Relaxed point defects in BeGeSb2 (I-42d)

Each is one defect in a periodic cell, named by the atoms that it adds and removes. Nearby atoms may have rearranged, and its site needn't be the most stable one. Unless it was free, the lattice is the bulk crystal's, which may come from another functional.

Be in place of one Sb atom (Be13Ge12Sb23, charge -2, atomic moments summing to 0.5 μB), loosely relaxed in r2SCAN+rVV10:
48
Lattice="2.9228 -8.7683 -5.872 2.9228 8.7683 -5.872 8.7683 -2.9228 5.872" pbc="T T T"
Be 5.863 -2.924 -8.795
Sb 7.353 -1.587 -7.38
Sb 4.407 1.618 -7.361
Sb 4.445 -4.252 -7.304
Be 2.946 -2.949 -5.896
Be 8.759 -2.923 -5.902
Ge 5.844 -0.028 -5.876
Be 2.942 2.929 -5.899
Be 2.948 -8.531 -5.693
Ge 5.646 -6.001 -5.678
Sb 7.444 -4.412 -4.473
Be 4.353 -7.369 -4.446
Sb 13.377 -4.322 -4.384
Sb 4.201 -1.475 -4.385
Sb 10.053 -1.469 -4.415
Sb 7.462 1.472 -4.407
Sb 4.232 4.402 -4.419
Ge 5.657 -8.617 -3.136
Be 2.957 -6.069 -3.131
Be 8.737 -5.839 -2.958
Ge 5.862 -2.951 -2.958
Ge 11.675 -2.937 -2.926
Be 2.933 0.009 -2.896
Be 8.774 0.002 -2.948
Ge 5.826 2.922 -2.917
Sb 4.342 -4.605 -1.55
Sb 7.251 -7.179 -1.542
Sb 10.21 -4.573 -1.459
Sb 7.301 -1.295 -1.47
Sb 10.24 1.323 -1.471
Sb 7.331 4.552 -1.466
Sb 10.229 -10.41 -1.442
Sb 4.342 1.341 -1.401
Sb 1.431 -1.191 -1.35
Be 5.841 -5.855 -0.06
Ge 8.735 -8.743 -0.043
Ge 2.959 -2.899 -0.023
Ge 8.77 -2.918 0.011
Be 5.831 -0.014 -0.012
Ge 8.798 2.952 0.044
Sb 10.436 -7.367 1.448
Sb 7.144 -4.418 1.462
Sb 4.526 -1.428 1.519
Sb 10.41 -1.443 1.485
Sb 7.132 1.456 1.467
Ge 8.845 -5.825 2.948
Be 5.867 -2.928 2.917
Ge 8.768 0.019 2.961

Ge in place of one Be atom (Be11Ge13Sb24, charge +2), loosely relaxed in r2SCAN+rVV10:
48
Lattice="2.9228 -8.7683 -5.872 2.9228 8.7683 -5.872 8.7683 -2.9228 5.872" pbc="T T T"
Be 5.89 -2.949 -8.795
Ge 8.8 -0.038 -8.762
Be 5.81 2.955 -8.793
Sb 4.384 -4.193 -7.324
Sb 7.286 -1.632 -7.312
Sb 4.4 1.64 -7.327
Ge 5.903 -5.805 -5.91
Be 8.764 -2.924 -5.888
Ge 5.845 0.014 -5.854
Ge 11.663 0.032 -5.825
Ge 5.859 5.795 -5.822
Sb 7.495 -4.365 -4.383
Sb 4.212 -1.469 -4.413
Sb 10.032 -1.471 -4.409
Sb 7.487 1.469 -4.403
Sb 4.192 4.349 -4.395
Sb 4.331 -7.196 -4.302
Sb 13.201 -4.485 -4.297
Be 2.953 0.033 -2.973
Be 8.758 -0.007 -2.953
Ge 11.633 2.889 -2.969
Be 8.737 5.789 -2.982
Be 8.779 -5.848 -2.95
Ge 5.842 -2.913 -2.937
Ge 11.648 -2.876 -2.895
Ge 5.848 2.914 -2.949
Sb 10.119 -10.298 -1.581
Sb 1.56 -1.395 -1.569
Sb 7.323 -7.118 -1.466
Sb 4.389 -4.557 -1.462
Sb 10.204 -4.556 -1.456
Sb 7.306 -1.285 -1.473
Sb 4.395 1.28 -1.47
Sb 10.218 1.256 -1.468
Sb 7.283 4.564 -1.478
Ge 8.726 2.895 -0.058
Ge 11.688 -11.687 -0.002
Be 5.841 -5.86 -0.024
Be 11.684 -5.827 -0.017
Ge 8.753 -2.915 -0.005
Be 5.852 -0.006 -0.021
Be 11.692 -0.011 -0.018
Sb 7.122 -4.393 1.438
Sb 10.413 -7.284 1.463
Sb 4.563 -1.452 1.461
Sb 10.403 -1.467 1.451
Sb 7.117 1.456 1.46
Ge 8.814 0.041 2.895

Sb in place of one Ge atom (Be32Ge31Sb65, charge +1), relaxed in r2SCAN+rVV10:
128
Lattice="11.6911 11.6911 0 -11.6911 11.6911 0 0 11.6911 11.744" pbc="T T T"
Be 0.013 5.854 0.002
Ge -2.917 8.757 0.011
Ge 2.933 8.756 0.01
Be 0.006 11.703 0.006
Ge -2.927 14.612 0.01
Ge 2.924 14.602 0.008
Sb -1.287 4.388 1.445
Sb -7.111 10.222 1.434
Sb -7.123 16.073 1.449
Sb 4.565 16.073 1.449
Sb -1.281 21.921 1.434
Sb -4.56 7.301 1.487
Sb 1.283 7.305 1.485
Sb -1.279 10.228 1.456
Sb 4.567 10.231 1.454
Sb -4.561 13.148 1.488
Sb 1.283 13.148 1.489
Sb -10.408 13.154 1.463
Sb 7.113 13.153 1.467
Sb -1.281 16.076 1.453
Sb -4.567 18.997 1.481
Sb 1.291 18.983 1.473
Be 0.024 2.956 2.909
Be -5.844 8.78 2.932
Be 0.001 8.78 2.936
Be 5.845 8.782 2.934
Ge -8.737 11.71 2.901
Ge -2.921 11.683 2.941
Ge 2.921 11.679 2.94
Ge 8.738 11.667 2.905
Be -5.847 14.627 2.933
Be -0.006 14.624 2.934
Be 5.839 14.623 2.931
Ge -8.763 17.532 2.929
Ge -2.93 17.529 2.931
Ge 2.924 17.522 2.939
Ge 8.77 17.531 2.944
Be -0.023 20.447 2.903
Sb 1.564 21.642 4.288
Sb -1.546 25.106 4.307
Sb -1.454 7.481 4.407
Sb -4.382 10.041 4.401
Sb 1.463 10.041 4.405
Sb -7.293 13.324 4.412
Sb -1.459 13.326 4.407
Sb 4.384 13.324 4.401
Sb -10.222 15.898 4.4
Sb -4.381 15.887 4.401
Sb 1.461 15.883 4.399
Sb 7.296 15.894 4.397
Sb -7.306 19.172 4.401
Sb -1.459 19.16 4.402
Sb 4.407 19.152 4.399
Sb -4.387 21.736 4.412
Be -2.917 8.781 5.868
Be 2.928 8.778 5.869
Ge 0.002 11.68 5.874
Be -2.917 14.628 5.87
Be 2.929 14.626 5.867
Be 8.747 14.642 5.882
Be -8.741 14.654 5.858
Ge -11.681 17.529 5.873
Ge -5.845 17.526 5.862
Ge -0.001 17.517 5.87
Ge 5.853 17.522 5.887
Be -2.935 20.442 5.862
Be 2.959 20.449 5.873
Ge -5.851 23.374 5.874
Sb 0.002 23.358 5.875
Ge 5.856 23.368 5.878
Sb -4.199 13.152 7.323
Sb 1.641 13.153 7.318
Sb -10.047 18.997 7.324
Sb -4.218 18.98 7.326
Sb 1.637 18.992 7.31
Sb 7.489 19.001 7.324
Sb -4.218 24.843 7.323
Sb -1.64 27.77 7.35
Sb -1.641 10.226 7.355
Sb -7.474 16.084 7.363
Sb -1.642 16.072 7.359
Sb 4.202 16.07 7.357
Sb -7.49 21.917 7.356
Sb 4.212 21.916 7.355
Sb 1.727 24.935 7.418
Sb -1.74 21.823 7.471
Be -2.925 11.701 8.804
Be 2.918 11.706 8.801
Ge -0.001 14.604 8.807
Be -2.927 17.544 8.808
Be 8.764 17.55 8.805
Be -8.772 17.551 8.809
Be 2.918 17.552 8.802
Ge -5.855 20.445 8.806
Ge 0.016 20.418 8.846
Ge 5.843 20.448 8.815
Be -2.955 23.419 8.837
Be 2.941 23.374 8.832
Ge -5.851 26.3 8.816
Ge -0.025 26.321 8.843
Ge 5.848 26.295 8.809
Ge -0.003 32.139 8.806
Sb -1.461 12.965 10.269
Sb -4.382 16.244 10.277
Sb 1.461 16.249 10.27
Sb -7.306 18.808 10.277
Sb -1.469 18.793 10.293
Sb 4.381 18.809 10.274
Sb -10.228 22.091 10.267
Sb -4.395 22.079 10.287
Sb 1.465 22.091 10.291
Sb 7.309 22.093 10.272
Sb -7.309 24.654 10.271
Sb -1.466 24.656 10.293
Sb 4.391 24.662 10.282
Sb -4.381 27.941 10.274
Sb 1.467 27.948 10.289
Sb -1.461 30.501 10.272
Be 0.007 11.703 11.729
Be -5.837 17.548 11.742
Be 5.85 17.549 11.739
Ge -8.766 20.451 11.74
Be -5.838 23.405 11.739
Be 5.849 23.387 11.737
Ge -8.76 26.303 11.736
Ge 8.772 26.292 11.742
Be -0.003 29.24 11.741
Ge -2.925 32.137 11.74

Be in place of one Ge atom (Be33Ge31Sb64, charge -2), relaxed in r2SCAN+rVV10:
128
Lattice="11.6911 11.6911 0 -11.6911 11.6911 0 0 11.6911 11.744" pbc="T T T"
Be 5.852 5.859 0
Be -11.687 11.711 0.024
Ge -8.781 14.589 0.025
Ge 8.767 14.614 0.012
Be 0.014 17.555 0.001
Ge -2.905 20.465 0.022
Ge 2.929 20.454 0.019
Sb -1.282 10.235 1.436
Sb 4.56 10.229 1.444
Sb -1.288 16.078 1.445
Sb -1.274 4.386 1.457
Sb -4.563 7.314 1.485
Sb 1.287 7.306 1.485
Sb -7.139 10.253 1.467
Sb -10.413 13.144 1.533
Sb 7.134 13.147 1.495
Sb -4.563 13.157 1.48
Sb 1.279 13.157 1.472
Sb -7.134 16.078 1.453
Sb 4.562 16.083 1.455
Sb -4.556 18.995 1.488
Sb 1.267 19.012 1.5
Sb -1.281 21.933 1.492
Be -5.858 8.787 2.935
Be -0.009 8.785 2.928
Be 5.842 8.785 2.934
Ge -2.927 11.681 2.933
Ge 2.921 11.693 2.931
Be -5.858 14.622 2.938
Be -0.002 14.633 2.93
Be 5.844 14.632 2.936
Ge 2.917 17.541 2.938
Ge 8.765 17.529 2.935
Be 11.628 14.603 2.978
Ge -8.785 17.518 2.957
Ge -2.916 17.532 2.955
Be 0.045 20.509 2.987
Ge 2.873 23.313 2.998
Ge -2.892 23.427 2.983
Sb -1.459 7.478 4.404
Sb -4.387 10.047 4.409
Sb 1.461 10.05 4.397
Sb -7.326 13.315 4.393
Sb -1.461 13.326 4.399
Sb 4.386 13.328 4.409
Sb -10.239 15.86 4.417
Sb -4.395 15.892 4.406
Sb 1.458 15.899 4.407
Sb 7.317 15.885 4.411
Sb -7.302 19.168 4.406
Sb -1.459 19.197 4.413
Sb 4.363 19.193 4.412
Sb -4.373 21.742 4.386
Sb -1.365 24.91 4.519
Sb 1.337 21.845 4.551
Be 2.881 20.498 5.844
Be -2.873 26.307 5.832
Be -2.916 8.782 5.872
Be 2.932 8.789 5.869
Ge 0.002 11.686 5.876
Be -2.92 14.628 5.869
Be 2.926 14.635 5.874
Ge -5.841 17.534 5.897
Ge 0.006 17.548 5.88
Ge 5.844 17.536 5.856
Be -2.9 20.522 5.896
Ge -5.828 23.376 5.872
Be -0.001 23.4 5.871
Ge 5.832 23.377 5.874
Be 2.91 26.276 5.904
Ge 0.001 29.21 5.877
Sb -1.524 22.029 7.215
Sb 1.545 24.733 7.202
Sb -4.212 13.153 7.322
Sb 1.639 13.156 7.331
Sb -7.499 16.064 7.35
Sb -10.051 19.002 7.32
Sb -4.188 19.022 7.316
Sb 1.638 19.014 7.343
Sb 7.487 18.991 7.323
Sb -4.171 24.842 7.31
Sb -1.639 10.231 7.364
Sb -1.64 16.08 7.353
Sb 4.213 16.082 7.359
Sb -7.479 21.927 7.356
Sb 4.183 21.922 7.354
Sb -1.628 27.747 7.367
Be -2.93 11.71 8.813
Be 2.92 11.704 8.814
Ge -0.008 14.611 8.818
Be -8.773 17.549 8.807
Be 8.771 17.542 8.805
Be -2.925 17.561 8.806
Be 2.916 17.551 8.81
Ge -5.839 20.46 8.814
Ge -0.052 20.498 8.755
Ge 5.84 20.457 8.797
Be -2.89 23.341 8.756
Be 2.894 23.446 8.765
Ge -5.836 26.284 8.794
Ge 0.062 26.26 8.758
Ge 5.837 26.301 8.813
Ge 0.002 32.146 8.82
Sb 1.457 22.094 10.237
Sb -1.449 24.659 10.228
Sb -1.464 12.97 10.288
Sb 1.466 16.247 10.288
Sb -4.382 16.254 10.273
Sb -7.311 18.822 10.273
Sb -1.445 18.83 10.258
Sb 4.387 18.816 10.277
Sb -10.229 22.098 10.293
Sb -4.372 22.112 10.264
Sb 7.307 22.089 10.282
Sb -7.306 24.666 10.28
Sb 4.377 24.653 10.268
Sb -4.384 27.932 10.276
Sb 1.451 27.934 10.268
Sb -1.466 30.506 10.282
Be -5.842 17.557 11.741
Be -0.003 17.557 11.741
Ge -2.923 20.452 11.733
Ge 2.911 20.462 11.731
Be -5.84 23.39 11.741
Be 0.006 23.4 11.715
Be 5.85 23.406 11.742
Ge -2.905 26.28 11.727
Ge 2.928 26.306 11.74

Ge in place of one Sb atom (Be32Ge33Sb63, charge -1), relaxed in r2SCAN+rVV10:
128
Lattice="11.6911 11.6911 0 -11.6911 11.6911 0 0 11.6911 11.744" pbc="T T T"
Be 5.837 5.842 0.001
Ge -8.757 8.78 0.011
Ge 2.92 8.756 0.005
Be -5.861 11.7 0.003
Ge -2.925 14.605 0.005
Ge 2.926 14.606 0.003
Ge -2.911 20.459 0.017
Be -11.622 11.789 0.065
Ge -8.898 14.495 0.128
Sb -1.285 10.228 1.448
Sb 4.561 10.23 1.448
Sb -7.167 16.04 1.422
Sb -1.259 21.948 1.445
Sb -1.259 4.356 1.451
Sb -4.567 7.31 1.487
Sb 1.282 7.296 1.488
Sb -7.164 10.266 1.489
Ge -10.475 13.141 1.485
Sb -4.573 13.15 1.486
Sb 1.284 13.15 1.486
Sb 7.132 13.151 1.486
Sb -1.285 16.077 1.452
Sb 4.564 16.076 1.454
Sb -4.568 18.99 1.482
Sb 1.285 19.002 1.479
Ge -8.893 11.797 2.825
Ge -2.915 5.827 2.923
Be -5.86 8.795 2.933
Be -0.006 8.777 2.933
Be 5.84 8.779 2.933
Ge -2.928 11.682 2.937
Ge 2.921 11.682 2.942
Be -11.623 14.54 2.856
Be -5.865 14.634 2.928
Be -0.004 14.628 2.935
Be 5.844 14.625 2.938
Ge -8.762 17.514 2.935
Ge -2.925 17.533 2.944
Ge 2.92 17.533 2.939
Be 0.007 20.487 2.934
Ge -2.915 23.378 2.94
Sb -1.462 7.471 4.402
Sb -4.387 10.044 4.406
Sb 1.458 10.042 4.405
Sb -7.336 13.307 4.364
Sb -1.461 13.324 4.406
Sb 4.386 13.324 4.41
Sb -10.232 15.861 4.372
Sb -4.389 15.886 4.397
Sb 1.461 15.891 4.405
Sb 7.312 15.891 4.402
Sb -7.309 19.168 4.402
Sb -1.454 19.182 4.399
Sb 4.386 19.173 4.409
Sb -4.384 21.737 4.398
Sb 1.489 21.772 4.367
Sb -1.437 25.024 4.386
Be -2.916 8.78 5.869
Be 2.93 8.782 5.872
Ge -5.859 11.691 5.856
Ge 0.005 11.683 5.882
Be -8.757 14.624 5.853
Be -2.921 14.63 5.869
Be 2.927 14.628 5.876
Be 8.783 14.62 5.862
Ge -11.677 17.513 5.856
Ge -5.845 17.527 5.874
Ge 0 17.532 5.875
Ge 5.848 17.525 5.877
Be -2.919 20.475 5.868
Be 2.918 20.486 5.859
Ge -5.842 23.37 5.879
Ge 0.003 23.365 5.86
Sb -4.212 13.15 7.317
Sb 1.639 13.156 7.335
Sb -10.057 18.998 7.32
Sb -4.206 18.999 7.322
Sb 1.643 19 7.324
Sb 7.485 18.999 7.324
Sb -4.208 24.849 7.326
Sb 1.639 24.843 7.31
Sb -1.639 10.225 7.36
Sb -7.493 16.073 7.353
Sb -1.639 16.072 7.358
Sb 4.207 16.072 7.366
Sb -7.491 21.923 7.364
Sb -1.64 21.922 7.354
Sb 4.206 21.92 7.353
Sb -1.637 27.766 7.35
Be -2.924 11.707 8.81
Be 2.924 11.709 8.825
Ge -0.004 14.612 8.825
Be -2.928 17.549 8.807
Be 2.906 17.536 8.819
Be 8.767 17.549 8.806
Be -8.772 17.554 8.805
Ge -0.008 20.449 8.81
Ge -5.848 20.453 8.812
Ge 5.84 20.45 8.812
Be -2.929 23.394 8.806
Be 2.916 23.397 8.801
Ge -5.864 26.283 8.831
Ge -0.001 26.296 8.805
Ge 5.841 26.3 8.807
Ge 0.007 32.154 8.823
Sb -1.447 12.955 10.286
Sb -4.383 16.247 10.279
Sb 1.483 16.209 10.311
Sb -7.313 18.819 10.28
Sb -1.463 18.808 10.281
Sb 4.379 18.807 10.276
Sb -10.235 22.117 10.304
Sb -4.392 22.102 10.28
Sb 1.461 22.091 10.273
Sb 7.311 22.09 10.279
Sb -7.345 24.682 10.32
Sb -1.463 24.66 10.274
Sb 4.383 24.658 10.272
Sb -4.385 27.937 10.272
Sb 1.463 27.939 10.274
Sb -1.463 30.508 10.276
Ge -2.913 14.601 11.743
Be 0.009 17.538 11.737
Be -5.843 17.554 11.742
Ge -2.927 20.453 11.741
Be 0.004 23.395 11.74
Be 5.852 23.398 11.742
Be 0.005 29.243 11.742
